Relaxed structures from a DFT study of these cases:
- the reaction La* + pyridine(g) → La(py)* (py = pyridine) at a top La atom (originally bonded to 9 F) on LaF3(0001)
- the reaction La(py)* + 3 F* → La vacancy + LaF3(py)(g) (py = pyridine) at a top La atom (originally bonded to 9 F) on LaF3(0001)
- the reaction La* + 3 F* → La vacancy + LaF3(g) at a top La atom (originally bonded to 9 F) on LaF3(0001)
- the reaction La* + 3 F* + pyridine(g) → La vacancy + LaF3(py)(g) (py = pyridine) at a top La atom (originally bonded to 9 F) on LaF3(0001)
- the etch reaction LaF3(s) + pyridine(g) → LaF3(py)(g) (py = pyridine) of bulk LaF3 (P-3c1)
- a top La atom (originally bonded to 9 F) carrying 1 py (py = pyridine) on LaF3(0001)

They can include metastable forms and reference structures, such as a clean host or a free molecule. Learned potentials proposed many of the starting structures, and made any amorphous part.

A slab (C5F81H5La27N), relaxed in r2SCAN+rVV10 with the first 24 atoms held:
119
Lattice="12.3864 0 0 6.1932 10.727 0 0 0 30" pbc="T T F"
F 9.851 0.834 6.003
F 6.738 0.966 6.004
F 1.99 1.778 6.003
F 3.66 4.408 6.004
F 12.938 4.535 6
F 8.18 5.353 6.004
F 9.845 7.982 6
F 6.738 8.114 6.003
F 14.376 8.937 6
F 10.323 3.577 6.57
F 16.513 7.152 6.57
F 10.322 10.725 6.57
F 0 0 7.025
F 6.193 3.575 7.03
F 12.386 7.151 7.018
La 8.314 2.275 7.205
La 4.007 2.389 7.205
La 12.455 2.486 7.204
La 14.505 5.848 7.205
La 10.198 5.968 7.205
La 6.259 6.062 7.205
La 8.312 9.424 7.204
La 16.392 9.543 7.204
La 12.455 9.638 7.205
F 8.258 0 8.014
F 2.065 3.576 8.011
F 8.257 7.151 8.011
F 2.276 0.899 8.416
F 5.832 1.153 8.414
F 10.469 1.52 8.41
F 8.471 4.478 8.413
F 12.028 4.732 8.41
F 4.274 5.099 8.422
F 14.661 8.054 8.409
F 5.835 8.306 8.408
F 10.467 8.668 8.411
F 8.109 2.14 9.604
F 12.672 2.377 9.608
F 3.987 2.637 9.608
F 14.294 5.721 9.606
F 6.483 5.961 9.603
F 10.189 6.211 9.608
F 8.106 9.289 9.61
F 12.667 9.521 9.607
F 16.388 9.783 9.603
F 4.126 0.002 10.365
F 10.319 3.578 10.368
F 4.126 7.146 10.377
La 6.178 1.153 10.846
La 10.282 1.22 10.83
La 12.375 4.727 10.837
La 8.298 4.791 10.836
La 6.183 8.3 10.829
La 10.281 8.374 10.839
La 14.492 8.361 10.832
F 0.004 0.004 10.912
La 2.116 1.219 10.852
F 6.194 3.583 10.884
La 4.088 4.785 10.852
F 12.384 7.155 10.911
F 14.442 3.582 11.297
F 8.254 7.157 11.289
F 14.448 10.725 11.278
F 4.236 2.122 12.07
F 12.092 2.443 12.058
F 8.436 2.613 12.058
F 10.417 5.692 12.064
F 5.909 6.002 12.055
F 14.628 6.176 12.058
F 16.612 9.275 12.056
F 12.08 9.591 12.067
F 8.46 9.768 12.071
F 10.173 0.908 13.257
F 6.547 1.19 13.252
F 1.875 1.475 13.277
F 3.977 4.485 13.296
F 12.688 4.801 13.275
F 8.08 5.055 13.266
F 10.176 8.052 13.278
F 6.529 8.357 13.252
F 14.256 8.599 13.258
F 16.515 7.17 13.64
F 4.123 0.02 13.722
F 10.305 3.573 13.665
La 8.368 2.387 14.457
La 12.294 2.476 14.451
La 10.272 5.835 14.469
La 14.57 6 14.456
La 6.11 6.068 14.45
La 16.475 9.426 14.457
La 8.372 9.555 14.471
La 12.304 9.623 14.468
La 4.078 2.282 14.565
F 12.373 0 14.704
F 6.198 3.588 14.718
F 12.376 7.142 14.755
F 14.469 10.712 15.042
F 14.411 3.602 15.06
F 8.256 7.146 15.067
F 2.473 0.829 15.71
F 5.75 0.926 15.673
F 10.37 1.78 15.68
F 8.724 4.401 15.693
F 11.798 4.491 15.7
F 4.183 5.472 15.687
F 14.941 8.009 15.676
F 5.664 8.114 15.67
F 10.368 8.953 15.699
H 6.162 3.423 17.117
N 4.163 2.938 17.189
H 2.175 2.495 17.453
C 5.281 3.409 17.748
C 3.055 2.902 17.934
C 5.337 3.868 19.054
C 3.016 3.345 19.248
H 6.27 4.243 19.454
H 2.089 3.299 19.805
C 4.179 3.842 19.818
H 4.183 4.201 20.84

A slab (C5F81H5La27N), relaxed in r2SCAN+rVV10 with the first 24 atoms held:
119
Lattice="12.3864 0 0 6.1932 10.727 0 0 0 30" pbc="T T F"
F 9.851 0.834 6.003
F 6.738 0.966 6.004
F 1.99 1.778 6.003
F 3.66 4.408 6.004
F 12.938 4.535 6
F 8.18 5.353 6.004
F 9.845 7.982 6
F 6.738 8.114 6.003
F 14.376 8.937 6
F 10.323 3.577 6.57
F 16.513 7.152 6.57
F 10.322 10.725 6.57
F 0 0 7.025
F 6.193 3.575 7.03
F 12.386 7.151 7.018
La 8.314 2.275 7.205
La 4.007 2.389 7.205
La 12.455 2.486 7.204
La 14.505 5.848 7.205
La 10.198 5.968 7.205
La 6.259 6.062 7.205
La 8.312 9.424 7.204
La 16.392 9.543 7.204
La 12.455 9.638 7.205
F 14.449 3.576 8.003
F 8.259 7.153 8.002
F 14.452 10.724 8.006
F 2.263 0.892 8.417
F 5.832 1.165 8.417
F 10.482 1.514 8.411
F 8.461 4.473 8.415
F 12.022 4.738 8.415
F 4.286 5.091 8.424
F 14.659 8.048 8.412
F 5.835 8.32 8.406
F 10.474 8.668 8.417
F 8.147 2.111 9.605
F 12.671 2.4 9.616
F 3.94 2.618 9.611
F 14.309 5.704 9.602
F 6.494 6.014 9.604
F 10.163 6.205 9.609
F 8.124 9.276 9.614
F 12.672 9.543 9.604
F 16.373 9.771 9.609
F 4.131 0.008 10.4
F 10.312 3.58 10.402
F 4.127 7.136 10.406
F 6.194 3.586 10.707
La 6.195 1.162 10.846
La 10.279 1.216 10.834
La 12.375 4.726 10.837
La 8.287 4.804 10.834
F 12.381 7.155 10.834
La 6.186 8.299 10.823
La 10.279 8.372 10.839
La 14.489 8.362 10.826
F 0.005 0.004 10.852
La 2.114 1.229 10.852
La 4.082 4.766 10.852
F 14.431 3.586 11.292
F 8.259 7.167 11.297
F 14.453 10.714 11.269
F 4.317 2.18 12.086
F 12.078 2.404 12.082
F 8.355 2.654 12.07
F 10.453 5.724 12.067
F 5.915 5.913 12.065
F 14.581 6.196 12.052
F 16.644 9.273 12.068
F 12.082 9.544 12.061
F 8.437 9.798 12.082
F 10.049 0.882 13.242
F 6.621 1.082 13.237
F 6.584 8.274 13.237
F 1.924 1.601 13.258
F 3.857 4.479 13.282
F 12.687 4.774 13.292
F 8.129 5.142 13.256
F 10.164 8.082 13.316
F 14.277 8.606 13.28
F 4.106 0.069 13.728
F 10.294 3.541 13.677
F 4.153 7.156 13.65
La 14.567 6.007 14.438
La 12.288 9.64 14.45
La 8.353 2.343 14.478
La 12.318 2.479 14.481
La 10.267 5.811 14.464
La 6.159 6.072 14.454
La 16.456 9.427 14.464
La 8.366 9.541 14.468
F 18.555 10.717 14.532
La 4.033 2.336 14.598
F 6.187 3.582 14.558
F 12.366 7.151 14.747
F 14.391 3.65 15.147
F 8.292 7.155 15.13
F 14.451 10.67 15.123
F 5.758 0.984 15.634
F 2.351 0.836 15.661
F 10.397 1.704 15.663
F 8.676 4.386 15.662
F 11.755 4.482 15.718
F 4.229 5.386 15.656
F 14.986 7.952 15.708
F 5.698 8.15 15.656
F 10.374 9.076 15.755
N 3.979 2.562 17.345
H 4.238 0.517 17.389
H 3.699 4.593 17.505
C 4.053 1.394 17.997
C 3.743 3.667 18.064
C 3.899 1.288 19.37
C 3.575 3.649 19.441
H 3.97 0.317 19.843
H 3.387 4.575 19.969
C 3.655 2.437 20.109
H 3.529 2.387 21.184

A molecule (C5F3H5LaN), relaxed in r2SCAN+rVV10:
15
C5F3H5LaN
La -0.968 2.33 1.732
F 1.032 2.194 2.513
F -2.56 1.612 2.955
F -1.426 3.985 0.469
N -0.233 0.288 0.153
C 1.033 -0.12 0.329
C 1.583 -1.168 -0.392
C 0.797 -1.82 -1.33
C -0.514 -1.402 -1.516
C -0.986 -0.346 -0.755
H 1.603 0.423 1.077
H 2.609 -1.462 -0.215
H 1.198 -2.643 -1.909
H -1.162 -1.881 -2.237
H -2.005 0.009 -0.872
